Relaxed surfaces of PbO2 (Pnma)

Miller indices refer to the conventional cell with roughly a = 8.3 Å, b = 3.5 Å, c = 5.7 Å. A slab's termination, or an adsorbate's site, needn't be the most stable one. Unless it was free, the lattice is the bulk crystal's, which may come from another functional.

A (011) slab (32 O and 16 Pb atoms), relaxed in r2SCAN with the first 18 atoms held:
48
Lattice="6.6373 0 0 0 8.0888 0 0 0 25.6768" pbc="T T F"
Pb 4.13 5.373 10.922
Pb 0.811 6.76 10.922
O 1.03 0.89 11.058
O 4.348 3.155 11.058
O 2.092 5.144 11.721
O 5.411 6.989 11.721
O 3.354 1.099 12.507
O 0.035 2.945 12.507
O 4.417 4.934 13.17
O 1.098 7.199 13.17
Pb 1.317 1.328 13.306
Pb 4.635 2.716 13.306
Pb 2.272 5.373 13.902
Pb 5.59 6.76 13.902
O 5.809 0.89 14.038
O 2.49 3.155 14.038
O 0.235 5.144 14.701
O 3.553 6.989 14.701
O 1.467 5.384 6.937
O 4.785 6.749 6.937
Pb 5.278 0.884 7.269
Pb 1.96 3.16 7.269
O 3.055 0.726 7.78
O 6.374 3.318 7.78
Pb 6.041 5.402 7.965
Pb 2.723 6.732 7.965
O 3.861 5.029 8.788
O 0.542 7.104 8.788
O 5.195 1.182 9.48
O 1.877 2.862 9.48
O 6.292 4.908 10.153
O 2.974 7.225 10.153
Pb 3.186 1.344 10.307
Pb 6.505 2.701 10.307
O 1.501 1.197 15.52
O 4.819 2.847 15.52
O 2.539 4.881 16.112
O 5.858 7.252 16.112
Pb 6.103 1.259 16.29
Pb 2.784 2.786 16.29
Pb 0.332 5.51 16.939
Pb 3.651 6.623 16.939
O 4.28 0.635 17.613
O 0.961 3.409 17.613
O 5.028 5.242 17.737
O 1.71 6.891 17.737
O 3.385 1.599 18.012
O 0.066 2.445 18.012

A (410) slab (48 O and 24 Pb atoms), relaxed in r2SCAN:
72
Lattice="5.6323 0 0 0 16.2089 0 0 0 24.608" pbc="T T F"
O 0.195 5.909 7.236
O 2.621 14.013 7.236
Pb 4.216 1.287 7.52
Pb 4.232 9.392 7.52
O 2.884 4.665 7.753
O 5.564 12.769 7.753
O 5.299 6.954 7.997
O 3.149 15.058 7.997
O 2.726 7.992 8.514
O 0.091 16.096 8.514
Pb 0.971 4.325 8.566
Pb 1.845 12.429 8.566
O 0.167 2.424 8.73
O 2.649 10.528 8.73
Pb 3.6 6.137 9.107
Pb 4.848 14.241 9.107
O 2.938 1.831 9.269
O 5.511 9.936 9.269
O 4.977 4.754 10.031
O 3.471 12.859 10.031
Pb 1.105 0.897 10.149
Pb 1.711 9.001 10.149
O 2.136 4.694 10.393
O 0.68 12.799 10.393
Pb 3.76 3.159 10.801
Pb 4.689 11.264 10.801
O 0.557 7.339 10.922
O 2.26 15.444 10.922
O 3.289 7.091 11.039
O 5.159 15.196 11.039
O 5.081 1.624 11.491
O 3.367 9.728 11.491
O 2.239 1.848 11.87
O 0.577 9.952 11.87
Pb 1.849 5.965 12.238
Pb 0.967 14.07 12.238
Pb 3.783 0.058 12.37
Pb 4.666 8.163 12.37
O 3.393 4.176 12.738
O 5.055 12.28 12.738
O 0.551 4.399 13.117
O 2.265 12.504 13.117
O 0.473 7.037 13.569
O 2.343 15.141 13.569
O 3.373 6.789 13.686
O 5.076 14.893 13.686
Pb 1.872 2.864 13.807
Pb 0.944 10.969 13.807
O 3.496 1.329 14.215
O 4.952 9.434 14.215
Pb 4.527 5.127 14.459
Pb 3.922 13.231 14.459
O 0.655 1.269 14.577
O 2.161 9.374 14.577
O 2.694 4.192 15.339
O 0.122 12.297 15.339
Pb 0.784 7.991 15.501
Pb 2.032 16.095 15.501
O 5.465 3.6 15.878
O 2.983 11.704 15.878
Pb 4.662 1.698 16.042
Pb 3.787 9.803 16.042
O 5.542 6.136 16.094
O 2.907 14.24 16.094
O 2.483 7.174 16.611
O 0.333 15.279 16.611
O 2.748 1.359 16.854
O 0.068 9.463 16.854
Pb 1.416 4.736 17.088
Pb 1.4 12.841 17.088
O 5.437 0.115 17.372
O 3.011 8.219 17.372

A (111) slab (32 O and 16 Pb atoms), relaxed in r2SCAN with the first 16 atoms held:
48
Lattice="6.6373 0 0 1.8579 8.6202 0 0 0 25.6268" pbc="T T F"
O 2.887 6.73 10.732
O 6.274 2.205 11.316
O 4.348 0.235 11.515
O 2.956 4.33 12.098
Pb 4.13 2.363 12.154
O 5.212 6.425 12.164
Pb 0.811 3.666 12.634
O 2.092 1.872 12.824
O 1.893 8.158 12.802
Pb 3.174 6.364 12.993
O 5.411 3.604 13.463
O 7.667 5.7 13.528
Pb 6.493 7.666 13.473
O 4.417 1.175 14.112
O 4.348 7.825 14.311
O 1.098 3.3 14.895
Pb 6.85 8.543 7.289
O 3.959 1.895 7.402
O 1.127 3.464 7.892
O 1.917 4.599 7.876
O 4.736 8.035 8.117
Pb 2.242 1.481 8.488
O 6.549 1.301 8.62
Pb 5.898 3.328 9.305
O 4.822 5.218 9.29
O 7.136 7.537 9.351
Pb 2.746 4.798 9.88
O 3.746 2.769 9.991
Pb 5.106 7.334 10.152
O 1.924 0.586 10.392
O 7.348 4.464 10.578
Pb 6.494 0.081 10.688
Pb 2.271 1.329 14.938
O 3.275 5.566 15.049
O 0.204 0.823 15.235
Pb 5.517 2.696 15.475
O 6.876 7.26 15.635
Pb 1.24 5.232 15.747
O 3.486 2.492 16.276
O 5.801 4.811 16.337
Pb 4.725 6.702 16.322
O 2.216 0.108 17.007
Pb 8.38 8.549 17.138
O 5.887 1.995 17.51
O 2.858 6.565 17.735
O 2.069 5.431 17.751
O 6.664 8.134 18.225
Pb 3.772 1.486 18.338

A (301) slab (40 O and 20 Pb atoms), relaxed in r2SCAN:
60
Lattice="3.5116 0 0 0 18.7332 0 0 0 26.4545" pbc="T T F"
O 2.634 16.932 7.113
O 0.878 13.998 7.255
O 2.634 9.121 7.805
Pb 2.634 14.914 7.984
O 2.634 0.663 8.124
Pb 0.878 18.048 8.064
O 0.878 5.934 8.454
Pb 0.878 10.199 8.805
Pb 2.634 7.229 8.944
O 2.634 11.55 8.994
O 0.878 16.109 9.096
O 2.634 3.438 9.468
O 0.878 8.292 9.806
O 0.878 0.133 10.134
O 2.634 14.238 10.106
Pb 2.634 1.4 10.329
Pb 0.878 4.533 10.301
O 2.634 5.91 10.677
O 0.878 10.839 10.969
Pb 2.634 12.281 11.196
Pb 0.878 15.407 11.159
O 0.878 2.568 11.349
O 2.634 16.678 11.493
O 0.878 13.377 11.984
O 2.634 8.478 12.144
O 2.634 0.739 12.488
O 0.878 5.176 12.526
Pb 0.878 9.56 12.88
Pb 2.634 6.384 12.984
O 2.634 11.063 13.059
O 0.878 15.926 13.395
Pb 0.878 1.871 13.47
Pb 2.634 17.429 13.574
O 2.634 3.08 13.929
O 0.878 7.516 13.966
O 0.878 18.51 14.31
O 2.634 13.612 14.47
O 0.878 10.311 14.961
O 2.634 5.687 15.105
Pb 2.634 11.582 15.295
Pb 0.878 14.707 15.258
O 2.634 16.15 15.485
O 0.878 2.345 15.778
Pb 0.878 6.856 16.125
Pb 2.634 3.722 16.153
O 2.634 8.122 16.321
O 0.878 12.751 16.349
O 2.634 18.697 16.649
O 0.878 4.818 16.987
O 2.634 10.88 17.359
Pb 0.878 1.027 17.511
O 0.878 15.438 17.46
Pb 2.634 16.79 17.65
O 2.634 2.322 18.001
O 0.878 7.593 18.331
Pb 2.634 8.94 18.391
Pb 0.878 12.075 18.471
O 0.878 17.868 18.65
O 2.634 12.99 19.2
O 0.878 10.057 19.341

A (302) slab (48 O and 24 Pb atoms), relaxed in r2SCAN:
72
Lattice="3.5116 0 0 0 23.3927 0 0 0 26.7736" pbc="T T F"
O 0.878 21.615 6.855
O 0.878 3.662 7.473
O 2.634 0.979 7.757
O 2.634 6.928 7.762
Pb 2.634 22.158 7.891
Pb 2.634 4.776 8.296
O 0.878 12.063 8.738
Pb 0.878 1.767 8.846
Pb 0.878 7.672 9.027
O 0.878 22.894 9.311
O 0.878 5.553 9.425
O 0.878 17.515 9.443
O 2.634 3.014 9.577
O 2.634 8.912 9.612
O 2.634 20.697 9.593
O 2.634 14.847 9.655
Pb 2.634 12.626 9.767
Pb 2.634 18.596 10.262
Pb 0.878 15.6 10.78
Pb 0.878 21.579 11.046
O 0.878 1.734 11.105
O 0.878 13.374 11.188
O 0.878 7.67 11.282
O 0.878 19.463 11.358
O 2.634 11.205 11.493
O 2.634 16.833 11.549
O 2.634 5.031 11.676
O 2.634 22.583 11.807
Pb 2.634 2.811 11.857
Pb 2.634 8.971 11.939
Pb 0.878 5.877 12.704
Pb 0.878 11.981 12.877
O 0.878 9.779 13.012
O 0.878 3.603 13.141
O 0.878 15.528 13.07
O 2.634 7.176 13.332
O 0.878 21.302 13.442
O 2.634 1.482 13.633
O 2.634 12.95 13.704
O 2.634 18.699 13.762
Pb 2.634 16.497 13.896
Pb 2.634 22.602 14.07
Pb 0.878 19.507 14.835
Pb 0.878 2.275 14.917
O 0.878 5.895 14.966
O 0.878 0.054 15.098
O 0.878 11.645 15.225
O 0.878 17.273 15.28
O 2.634 9.015 15.415
O 2.634 20.808 15.491
O 2.634 15.104 15.586
O 2.634 3.351 15.668
Pb 2.634 6.899 15.728
Pb 2.634 12.878 15.994
Pb 0.878 9.882 16.511
Pb 0.878 15.852 17.006
O 0.878 13.631 17.118
O 0.878 2.072 17.197
O 0.878 7.781 17.181
O 0.878 19.566 17.162
O 2.634 10.963 17.331
O 2.634 22.925 17.348
O 2.634 5.584 17.462
Pb 2.634 20.806 17.747
Pb 2.634 3.319 17.928
O 2.634 16.415 18.035
Pb 0.878 0.309 18.478
Pb 0.878 6.32 18.883
O 0.878 4.106 19.017
O 0.878 21.55 19.012
O 2.634 1.424 19.301
O 2.634 6.863 19.919
